Relaxed structures from a DFT study of one Pt atom on free-standing monolayer 1H-MoS2 with Nb in place of one Mo

They can include metastable forms and reference structures, such as a clean host or a free molecule. Learned potentials proposed many of the starting structures, and made any amorphous part.

A slab (Mo26NbPtS54, net moment 1 μB), relaxed in r2SCAN+rVV10:
82
Lattice="14.2758 8.2421 0 -14.2758 8.2421 0 0 0 17" pbc="T T F"
S -3.167 1.828 6.349
S -7.922 4.573 6.317
S -4.754 4.574 6.321
S -1.591 4.599 6.329
S 1.589 4.599 6.33
S 4.752 4.573 6.323
S 7.92 4.573 6.318
S -9.5 7.32 6.33
S -6.339 7.321 6.314
S -3.172 7.336 6.313
S -0.001 7.338 6.317
S 3.17 7.335 6.313
S 6.337 7.32 6.313
S 9.497 7.319 6.329
S -7.94 10.071 6.324
S -4.769 10.071 6.314
S -1.585 10.082 6.323
S 1.583 10.082 6.322
S 4.766 10.07 6.313
S 7.938 10.071 6.321
S -3.189 12.808 6.329
S 3.187 12.808 6.329
S 3.165 1.828 6.352
S 0 1.87 6.374
S -12.658 7.308 6.375
S 12.656 7.307 6.374
S -0.001 12.829 6.351
Nb -0.002 0.001 7.948
Mo -4.759 2.747 7.887
Mo 4.757 2.747 7.891
Mo -1.604 2.794 7.909
Mo 1.601 2.794 7.911
Mo -9.497 5.483 7.883
Mo -6.338 5.491 7.874
Mo -3.178 5.515 7.876
Mo -0.001 5.519 7.883
Mo 3.176 5.514 7.878
Mo 6.336 5.491 7.875
Mo 9.495 5.483 7.883
Mo -11.057 8.231 7.911
Mo -7.913 8.236 7.878
Mo -4.76 8.242 7.871
Mo 4.758 8.242 7.87
Mo 7.911 8.236 7.877
Mo 11.055 8.232 7.909
Mo -1.588 8.251 7.874
Mo 1.586 8.25 7.874
Mo -6.352 10.985 7.876
Mo -3.188 10.976 7.878
Mo -0.001 10.99 7.889
Mo 3.186 10.976 7.877
Mo 6.35 10.985 7.873
Mo -1.621 13.7 7.91
Mo 1.619 13.7 7.91
S -3.184 1.837 9.449
S -7.913 4.568 9.435
S -4.758 4.586 9.435
S -1.601 4.635 9.446
S 1.598 4.635 9.447
S 4.756 4.587 9.437
S 7.912 4.569 9.436
S -9.464 7.309 9.448
S -6.331 7.32 9.432
S -3.176 7.342 9.432
S -0.001 7.348 9.435
S 3.174 7.342 9.432
S 6.33 7.321 9.432
S 9.462 7.31 9.447
S -7.926 10.069 9.437
S -4.771 10.064 9.433
S -1.594 10.071 9.436
S 1.593 10.071 9.436
S 4.77 10.064 9.432
S 7.925 10.069 9.435
S -3.215 12.782 9.448
S 3.213 12.782 9.447
S 3.181 1.837 9.452
S -0.002 1.988 9.505
S 12.554 7.248 9.505
S -0.001 12.809 9.451
S 1.72 15.489 9.506
Pt -0.002 0.003 10.687

A slab (Mo26NbPtS54, net moment 1 μB), relaxed in r2SCAN+rVV10:
82
Lattice="14.2758 8.2421 0 -14.2758 8.2421 0 0 0 17" pbc="T T F"
S -0.021 1.84 6.121
S -4.773 4.561 6.109
S -1.607 4.583 6.104
S 1.588 4.596 6.132
S 4.746 4.581 6.128
S 7.918 4.574 6.124
S -9.516 7.301 6.104
S -6.352 7.311 6.1
S -3.184 7.328 6.105
S -0.009 7.328 6.123
S 3.168 7.311 6.143
S 6.333 7.313 6.133
S 9.502 7.314 6.135
S -11.099 10.052 6.097
S -7.937 10.064 6.106
S -4.772 10.068 6.109
S -1.596 10.071 6.121
S 1.578 10.057 6.131
S 4.753 10.052 6.127
S 7.923 10.054 6.125
S 11.093 10.056 6.139
S -3.189 12.807 6.127
S -0.012 12.808 6.135
S 3.166 12.791 6.121
S 6.336 12.797 6.111
S -1.624 15.536 6.128
S 1.598 15.528 6.107
Mo 1.601 2.741 7.637
Mo -1.612 2.779 7.69
Mo -6.356 5.482 7.662
Mo -3.196 5.5 7.662
Mo -0.036 5.496 7.677
Mo 3.179 5.49 7.71
Mo 6.336 5.482 7.688
Mo -11.088 8.223 7.664
Mo -7.934 8.225 7.658
Mo -4.774 8.234 7.661
Mo -1.602 8.239 7.673
Mo 1.576 8.23 7.692
Mo 4.752 8.231 7.694
Mo 7.916 8.227 7.689
Mo 11.076 8.229 7.7
Mo -9.522 10.974 7.664
Mo -6.357 10.977 7.67
Mo -3.192 10.974 7.676
Mo -0.011 10.975 7.685
Mo 3.171 10.968 7.684
Mo 6.339 10.974 7.678
Mo 9.504 10.98 7.68
Mo -4.774 13.721 7.687
Mo -1.608 13.706 7.694
Mo 1.59 13.703 7.686
Mo 4.757 13.715 7.669
Nb 0.001 16.449 7.713
S -4.776 4.578 9.224
S -1.632 4.606 9.23
S 1.531 4.562 9.231
S 4.763 4.552 9.242
S -9.507 7.307 9.22
S -6.355 7.314 9.217
S -3.196 7.327 9.222
S -0.026 7.327 9.237
S 6.337 7.311 9.249
S -11.096 10.049 9.208
S -7.939 10.053 9.22
S -4.778 10.056 9.227
S -1.604 10.064 9.235
S 1.577 10.064 9.243
S 4.758 10.065 9.244
S 7.921 10.065 9.239
S 11.082 10.071 9.242
S -6.356 12.798 9.239
S -3.196 12.792 9.244
S -0.006 12.802 9.242
S 3.181 12.797 9.237
S 6.342 12.81 9.227
S -0.019 1.901 9.254
S 3.167 7.329 9.253
S 9.493 7.308 9.25
S -1.638 15.523 9.273
S 1.638 15.524 9.26
Pt 0.798 3.208 10.903

A slab (Mo26NbPtS54, net moment 1 μB), relaxed in r2SCAN+rVV10:
82
Lattice="14.2758 8.2421 0 -14.2758 8.2421 0 0 0 17" pbc="T T F"
S 0.021 1.876 6.146
S -1.589 4.608 6.121
S -12.645 7.303 6.133
S -3.181 7.337 6.133
S 0.007 7.339 6.134
S -4.775 10.07 6.14
S -1.59 10.077 6.131
S 1.596 10.077 6.14
S -3.191 12.808 6.136
S 0.004 12.818 6.139
S 3.189 12.811 6.148
S -1.63 15.537 6.11
S 3.165 1.841 6.182
S -7.927 4.575 6.16
S -4.769 4.573 6.156
S 1.602 4.588 6.157
S 4.756 4.579 6.164
S 7.917 4.574 6.152
S -9.512 7.326 6.161
S -6.352 7.322 6.152
S 3.183 7.331 6.152
S 6.347 7.327 6.162
S 9.497 7.319 6.156
S -7.943 10.072 6.159
S 4.772 10.073 6.156
S 7.938 10.08 6.175
S 11.082 10.07 6.171
Mo -4.764 2.764 7.74
Mo -1.592 2.784 7.662
Mo 1.598 2.788 7.747
Mo 4.759 2.75 7.725
Mo -9.512 5.49 7.715
Mo -6.345 5.498 7.716
Mo -3.174 5.513 7.692
Mo 0.001 5.516 7.692
Mo 3.177 5.51 7.718
Mo 6.342 5.494 7.718
Mo -11.088 8.239 7.724
Mo -7.928 8.24 7.715
Mo -4.763 8.244 7.699
Mo -1.588 8.249 7.687
Mo 4.763 8.246 7.715
Mo 7.928 8.239 7.724
Mo 11.092 8.214 7.713
Mo 1.59 8.25 7.699
Mo -6.351 10.985 7.708
Mo -3.183 10.98 7.692
Mo 0 10.986 7.69
Mo 3.181 10.985 7.705
Mo 6.346 10.99 7.723
Mo -4.77 13.724 7.706
Mo -1.6 13.708 7.692
Mo 1.6 13.715 7.701
Nb -0.014 16.451 7.698
S -1.589 4.617 9.238
S -0.003 7.344 9.25
S -1.589 10.073 9.245
S -0.002 12.809 9.247
S -0.029 1.827 9.27
S -7.929 4.582 9.276
S -4.752 4.605 9.271
S 1.584 4.624 9.276
S 4.759 4.587 9.278
S -9.506 7.32 9.276
S -6.339 7.332 9.268
S -3.17 7.34 9.251
S 3.17 7.344 9.268
S 6.341 7.324 9.277
S 9.505 7.303 9.27
S 11.127 10.037 9.268
S -11.093 10.071 9.281
S -7.926 10.071 9.273
S -4.76 10.07 9.257
S 1.582 10.077 9.254
S 4.756 10.074 9.273
S 7.922 10.073 9.282
S -6.348 12.811 9.268
S -3.181 12.798 9.253
S 3.177 12.808 9.265
S -1.622 15.514 9.274
S 1.616 15.53 9.282
Pt -1.589 2.053 10.89

A slab (Mo26NbPtS54, net moment 1 μB), relaxed in r2SCAN+rVV10:
82
Lattice="14.2758 8.2421 0 -14.2758 8.2421 0 0 0 17" pbc="T T F"
S -3.154 1.839 6.34
S 0.018 1.889 6.314
S -7.904 4.584 6.31
S -4.735 4.59 6.312
S -1.571 4.606 6.316
S 1.606 4.609 6.309
S 4.772 4.589 6.309
S 7.943 4.586 6.326
S -12.635 7.309 6.329
S -9.488 7.334 6.317
S -6.322 7.334 6.308
S -3.15 7.347 6.317
S 3.189 7.347 6.308
S 6.361 7.336 6.316
S 9.523 7.328 6.344
S 0.014 7.351 6.318
S -11.086 10.081 6.321
S -7.914 10.082 6.313
S -4.744 10.082 6.325
S -1.57 10.095 6.346
S 1.6 10.092 6.331
S 4.78 10.084 6.314
S 7.952 10.077 6.319
S 3.201 12.822 6.329
S -3.154 12.83 6.399
S 0.003 12.845 6.409
S -1.604 15.543 6.386
Nb 0.047 0.04 7.909
Mo -4.744 2.766 7.876
Mo -1.576 2.791 7.885
Mo 1.618 2.79 7.873
Mo 4.775 2.758 7.869
Mo -9.478 5.5 7.874
Mo -6.321 5.504 7.866
Mo -3.156 5.517 7.871
Mo 0.019 5.52 7.871
Mo 3.19 5.518 7.864
Mo 6.348 5.503 7.872
Mo 9.497 5.498 7.91
Mo -7.903 8.247 7.869
Mo -4.745 8.246 7.873
Mo -11.059 8.251 7.885
Mo -1.569 8.255 7.887
Mo 1.609 8.253 7.874
Mo 4.775 8.253 7.87
Mo 7.934 8.251 7.886
Mo 11.08 8.262 7.916
Mo -6.338 10.993 7.88
Mo -3.176 10.971 7.909
Mo 0.026 10.984 7.911
Mo 3.205 10.991 7.882
Mo 6.368 10.997 7.871
Mo 1.648 13.726 7.917
Mo -1.593 13.737 7.964
S -3.165 1.882 9.441
S 3.196 1.853 9.428
S -7.895 4.585 9.427
S -4.741 4.599 9.428
S -1.571 4.62 9.433
S 1.612 4.616 9.427
S 4.764 4.59 9.425
S 7.899 4.576 9.445
S -9.471 7.332 9.433
S -6.326 7.327 9.427
S -3.16 7.337 9.434
S 0.023 7.34 9.434
S 3.194 7.338 9.428
S 6.345 7.332 9.432
S -7.923 10.077 9.429
S -4.774 10.052 9.446
S 1.63 10.061 9.446
S 4.79 10.076 9.432
S 7.945 10.09 9.433
S 3.248 12.811 9.447
S 0.032 1.929 9.458
S -12.61 7.322 9.47
S 9.495 7.336 9.458
S 12.677 7.438 9.504
S -1.573 10.07 9.457
S -3.299 12.745 9.523
S 0.142 12.764 9.521
Pt -1.578 13.73 10.692

A slab (Mo26NbPtS54, net moment 1 μB), relaxed in r2SCAN+rVV10:
82
Lattice="14.2758 8.2421 0 -14.2758 8.2421 0 0 0 17" pbc="T T F"
S -12.324 7.17 6.847
S -9.199 7.16 6.843
S -0.089 1.984 6.927
S 4.679 4.53 6.947
S 7.832 4.53 6.939
S -4.742 4.58 6.94
S -1.637 4.701 6.911
S 1.532 4.736 6.869
S 9.27 7.242 6.893
S -6.23 7.299 6.93
S 6.222 7.269 6.93
S 12.371 7.256 6.934
S -3.155 7.386 6.93
S -0.033 7.409 6.935
S 3.117 7.356 6.936
S -7.948 10.035 6.946
S 4.749 10.035 6.933
S 7.885 10.015 6.939
S -4.779 10.084 6.938
S -1.596 10.14 6.943
S 1.566 10.112 6.942
S 3.275 12.749 6.945
S 6.443 12.724 6.93
S -3.265 12.808 6.937
S -11.176 9.98 7.012
S 10.98 10.089 6.967
S 0 12.902 6.969
Mo -1.702 2.958 8.501
Mo 1.532 3.066 8.501
Mo 6.248 5.45 8.5
Mo -6.289 5.468 8.5
Mo 3.112 5.535 8.5
Mo 9.386 5.458 8.5
Mo -3.18 5.568 8.501
Mo -0.044 5.593 8.501
Mo -10.61 7.944 8.5
Mo 10.725 8.148 8.501
Mo -7.787 8.178 8.5
Mo 4.695 8.224 8.5
Mo 7.783 8.171 8.5
Mo -4.717 8.262 8.5
Mo -1.598 8.313 8.5
Mo 1.55 8.288 8.5
Pt 13.253 8.645 8.502
Nb -12.898 8.77 8.501
Mo -9.548 10.941 8.5
Mo 6.346 10.922 8.5
Mo -6.385 10.96 8.5
Mo -3.214 11.007 8.5
Mo -0.007 11.049 8.5
Mo 3.196 10.954 8.5
Mo 9.446 10.99 8.501
Mo 4.92 13.637 8.5
Mo -1.696 13.701 8.501
Mo 1.721 13.675 8.5
S -11.175 9.98 9.989
S 10.98 10.089 10.035
S 0 12.902 10.032
S -0.088 1.986 10.076
S 4.679 4.53 10.053
S 7.832 4.53 10.062
S -4.742 4.58 10.061
S -1.637 4.702 10.09
S 1.532 4.737 10.132
S 9.269 7.242 10.108
S -6.23 7.299 10.07
S 6.222 7.269 10.07
S 12.37 7.255 10.069
S -3.155 7.387 10.07
S -0.033 7.41 10.065
S 3.117 7.356 10.065
S -7.948 10.035 10.054
S 4.749 10.035 10.068
S 7.885 10.015 10.062
S -4.779 10.084 10.062
S -1.596 10.14 10.057
S 1.566 10.112 10.059
S 3.275 12.749 10.055
S 6.443 12.724 10.071
S -3.266 12.808 10.064
S -12.323 7.169 10.155
S -9.199 7.16 10.157

A slab (Mo26NbPtS54, net moment 1 μB), relaxed in r2SCAN+rVV10:
82
Lattice="14.2758 8.2421 0 -14.2758 8.2421 0 0 0 17" pbc="T T F"
Pt -1.578 13.728 6.309
S 0.032 1.928 7.542
S -12.61 7.32 7.529
S 9.496 7.334 7.541
S 12.677 7.438 7.495
S -1.573 10.069 7.542
S -3.299 12.743 7.476
S 0.142 12.762 7.479
S -3.165 1.88 7.558
S 3.196 1.851 7.572
S -7.895 4.583 7.572
S -4.74 4.598 7.572
S -1.57 4.619 7.567
S 1.612 4.615 7.572
S 4.764 4.588 7.575
S 7.9 4.574 7.555
S -9.471 7.331 7.567
S -6.325 7.326 7.572
S -3.159 7.335 7.566
S 0.024 7.338 7.566
S 3.194 7.336 7.572
S 6.345 7.331 7.567
S -7.923 10.075 7.571
S -4.773 10.051 7.554
S 1.63 10.059 7.554
S 4.791 10.075 7.567
S 7.945 10.088 7.566
S 3.249 12.809 7.553
Mo -1.592 13.736 9.035
Nb 0.047 0.039 9.09
Mo -4.744 2.765 9.124
Mo -1.576 2.789 9.115
Mo 1.618 2.788 9.127
Mo 4.776 2.757 9.131
Mo -9.477 5.499 9.126
Mo -6.321 5.502 9.134
Mo -3.155 5.516 9.129
Mo 0.02 5.519 9.129
Mo 3.191 5.516 9.135
Mo 6.348 5.501 9.127
Mo 9.498 5.496 9.089
Mo -11.059 8.25 9.114
Mo -7.903 8.246 9.131
Mo -4.745 8.244 9.127
Mo 7.935 8.249 9.114
Mo -1.569 8.254 9.113
Mo 1.609 8.252 9.125
Mo 4.776 8.251 9.13
Mo 11.08 8.26 9.084
Mo -6.338 10.991 9.12
Mo -3.176 10.969 9.091
Mo 0.027 10.982 9.088
Mo 3.206 10.989 9.118
Mo 6.368 10.996 9.129
Mo 1.649 13.725 9.083
S -3.153 12.828 10.6
S 0.004 12.844 10.591
S -1.604 15.541 10.613
S -3.153 1.838 10.66
S 0.019 1.888 10.686
S -7.904 4.582 10.69
S -4.735 4.589 10.688
S -1.571 4.604 10.684
S 1.606 4.608 10.691
S 4.772 4.588 10.69
S 7.943 4.585 10.674
S -12.634 7.308 10.67
S -9.487 7.332 10.683
S -6.322 7.332 10.691
S -3.149 7.346 10.683
S 0.014 7.35 10.681
S 3.19 7.345 10.691
S 6.361 7.335 10.683
S 9.523 7.327 10.656
S -11.086 10.079 10.679
S -7.913 10.081 10.686
S -4.744 10.08 10.674
S -1.57 10.094 10.654
S 1.601 10.09 10.669
S 4.78 10.082 10.686
S 7.952 10.076 10.68
S 3.202 12.821 10.67

A slab (Mo26NbPtS54, net moment 1 μB), relaxed in r2SCAN+rVV10:
82
Lattice="14.2758 8.2421 0 -14.2758 8.2421 0 0 0 17" pbc="T T F"
Pt -0.001 16.42 6.311
S -1.733 15.437 7.426
S 1.73 15.437 7.426
S -0.001 1.984 7.481
S -9.479 7.304 7.543
S 9.477 7.304 7.543
S -11.092 10.077 7.533
S 11.09 10.077 7.533
S -0.001 12.759 7.53
S -4.763 4.571 7.561
S -1.602 4.604 7.554
S 1.599 4.604 7.554
S 4.761 4.571 7.561
S -6.335 7.307 7.564
S -3.176 7.316 7.57
S -0.001 7.316 7.57
S 3.174 7.316 7.57
S 6.333 7.306 7.564
S -4.764 10.045 7.566
S -1.593 10.038 7.566
S 1.591 10.038 7.566
S 4.762 10.045 7.566
S -7.92 10.056 7.556
S 7.918 10.056 7.556
S -6.352 12.798 7.558
S -3.19 12.761 7.552
S 3.187 12.761 7.552
S 6.35 12.798 7.558
Mo -1.61 2.765 9.092
Mo 1.608 2.765 9.092
Mo -6.348 5.477 9.12
Mo -3.18 5.489 9.124
Mo -0.001 5.487 9.12
Mo 3.178 5.489 9.124
Mo 6.345 5.477 9.12
Mo -11.083 8.234 9.069
Mo -7.921 8.223 9.114
Mo -4.761 8.223 9.129
Mo -1.589 8.221 9.13
Mo 1.586 8.221 9.13
Mo 4.759 8.223 9.129
Mo 7.919 8.223 9.114
Mo 11.081 8.233 9.069
Mo -9.512 10.973 9.104
Mo -6.345 10.97 9.12
Mo -3.181 10.955 9.122
Mo -0.001 10.956 9.114
Mo 3.179 10.955 9.122
Mo 6.343 10.97 9.12
Mo 9.509 10.973 9.104
Mo -4.763 13.714 9.105
Mo -1.574 13.674 9.084
Mo 1.572 13.673 9.084
Mo 4.761 13.714 9.105
Nb -0.001 16.468 9.066
S -0.001 1.831 10.639
S -11.106 10.049 10.644
S 11.104 10.049 10.644
S -1.602 15.541 10.623
S 1.6 15.541 10.623
S -4.764 4.554 10.673
S -1.593 4.567 10.673
S 1.591 4.567 10.673
S 4.762 4.554 10.674
S -9.524 7.313 10.654
S -6.35 7.305 10.681
S -3.177 7.31 10.689
S -0.001 7.306 10.687
S 3.175 7.31 10.689
S 6.347 7.305 10.681
S 9.522 7.313 10.654
S -7.935 10.056 10.671
S -4.766 10.054 10.685
S -1.588 10.053 10.682
S 1.585 10.053 10.682
S 4.764 10.054 10.685
S 7.933 10.056 10.671
S -6.34 12.805 10.672
S -3.17 12.801 10.66
S -0.001 12.793 10.663
S 3.168 12.801 10.66
S 6.338 12.805 10.672

A slab (Mo26NbPtS54, net moment 1 μB), relaxed in r2SCAN+rVV10:
82
Lattice="14.2758 8.2421 0 -14.2758 8.2421 0 0 0 17" pbc="T T F"
S -4.75 4.567 6.346
S 1.583 4.585 6.344
S 4.75 4.572 6.32
S -9.503 7.312 6.316
S -6.34 7.309 6.317
S -3.174 7.322 6.325
S -0.001 7.325 6.326
S 3.171 7.32 6.317
S 6.341 7.315 6.314
S 9.502 7.313 6.329
S 12.645 7.3 6.329
S -11.108 10.066 6.34
S -7.935 10.06 6.312
S -4.765 10.063 6.308
S -1.589 10.067 6.314
S 1.586 10.069 6.309
S 4.766 10.061 6.309
S 7.938 10.065 6.331
S -6.356 12.808 6.31
S -3.183 12.804 6.317
S -0.004 12.815 6.321
S 3.187 12.801 6.309
S 6.358 12.809 6.318
S 1.625 15.536 6.314
S -3.155 1.829 6.409
S -0.015 1.873 6.387
S -1.59 4.571 6.4
Mo 1.613 2.77 7.916
Mo -6.343 5.486 7.887
Mo -3.189 5.52 7.909
Mo 0.011 5.523 7.911
Mo 3.176 5.5 7.886
Mo 6.338 5.483 7.871
Mo -11.073 8.225 7.885
Mo -7.921 8.229 7.871
Mo -4.764 8.241 7.873
Mo -1.589 8.247 7.88
Mo 1.59 8.248 7.873
Mo 4.758 8.235 7.87
Mo 7.914 8.225 7.882
Mo 11.061 8.206 7.917
Mo -9.51 10.98 7.876
Mo -6.351 10.977 7.866
Mo -3.183 10.975 7.869
Mo 0 10.982 7.869
Mo 3.182 10.975 7.865
Mo 6.341 10.977 7.875
Mo 9.497 10.982 7.912
Mo -4.775 13.712 7.874
Mo -1.602 13.707 7.885
Mo 1.606 13.701 7.873
Mo 4.769 13.72 7.871
Nb 0.009 16.436 7.909
Mo -1.584 2.765 7.964
S 4.764 4.572 9.434
S -9.491 7.305 9.433
S -6.344 7.323 9.434
S 3.176 7.336 9.433
S 6.33 7.31 9.433
S 9.469 7.278 9.447
S -3.185 7.362 9.446
S 0.011 7.367 9.445
S -11.065 10.055 9.442
S -7.924 10.061 9.428
S -4.769 10.069 9.428
S -1.589 10.078 9.429
S 1.591 10.076 9.425
S 4.756 10.062 9.428
S 7.896 10.055 9.446
S -6.359 12.8 9.428
S -3.192 12.791 9.433
S 0.005 12.803 9.428
S 3.19 12.793 9.428
S 6.343 12.807 9.434
S 0.102 1.799 9.505
S -4.77 4.582 9.458
S 1.604 4.606 9.459
S -1.591 4.739 9.523
S 10.981 9.992 9.521
S -1.632 15.514 9.47
S 1.653 15.505 9.458
Pt -1.6 2.755 10.692

A slab (Mo26NbPtS54, net moment 1 μB), relaxed in r2SCAN+rVV10:
82
Lattice="14.2758 8.2421 0 -14.2758 8.2421 0 0 0 17" pbc="T T F"
Pt -1.599 2.756 6.308
S 0.101 1.798 7.495
S -4.77 4.582 7.542
S 1.604 4.605 7.541
S -1.591 4.739 7.477
S 10.981 9.992 7.479
S -1.632 15.514 7.53
S 1.653 15.505 7.542
S 4.764 4.572 7.566
S -9.491 7.305 7.567
S -6.344 7.323 7.566
S 3.176 7.336 7.567
S 6.33 7.31 7.568
S 9.469 7.278 7.553
S -3.185 7.363 7.554
S 0.011 7.368 7.555
S -11.065 10.055 7.558
S -7.924 10.061 7.572
S -4.769 10.069 7.572
S -1.589 10.078 7.571
S 1.591 10.076 7.575
S 4.756 10.062 7.572
S 7.897 10.055 7.554
S -6.359 12.8 7.572
S -3.192 12.791 7.567
S 0.005 12.803 7.572
S 3.19 12.793 7.572
S 6.343 12.807 7.566
Mo -1.584 2.766 9.036
Mo 1.613 2.77 9.084
Mo -6.343 5.486 9.113
Mo -3.189 5.52 9.091
Mo 0.011 5.523 9.089
Mo 3.176 5.5 9.114
Mo 6.338 5.483 9.129
Mo -11.073 8.224 9.115
Mo -7.922 8.229 9.128
Mo -4.764 8.241 9.127
Mo -1.589 8.247 9.12
Mo 1.59 8.248 9.127
Mo 4.758 8.235 9.13
Mo 7.914 8.225 9.118
Mo 11.061 8.206 9.083
Mo -9.51 10.98 9.123
Mo -6.351 10.977 9.134
Mo -3.183 10.975 9.131
Mo 0 10.982 9.131
Mo 3.182 10.975 9.135
Mo 6.342 10.977 9.125
Mo 9.498 10.982 9.088
Mo -4.775 13.712 9.126
Mo -1.602 13.707 9.115
Mo 1.606 13.701 9.127
Mo 4.769 13.72 9.129
Nb 0.009 16.436 9.091
S -3.155 1.829 10.591
S -0.015 1.873 10.613
S -1.59 4.571 10.6
S -4.75 4.567 10.654
S 1.583 4.585 10.656
S 4.749 4.572 10.68
S -9.503 7.312 10.683
S -6.34 7.309 10.682
S -3.174 7.322 10.675
S -0.001 7.325 10.674
S 3.171 7.32 10.683
S 6.341 7.315 10.686
S 9.502 7.313 10.671
S 12.645 7.3 10.671
S -11.107 10.066 10.66
S -7.935 10.06 10.688
S -4.766 10.063 10.692
S -1.589 10.067 10.687
S 1.587 10.069 10.691
S 4.766 10.061 10.691
S 7.938 10.065 10.669
S -6.356 12.808 10.69
S -3.183 12.804 10.683
S -0.004 12.815 10.679
S 3.187 12.801 10.691
S 6.358 12.809 10.681
S 1.625 15.536 10.686
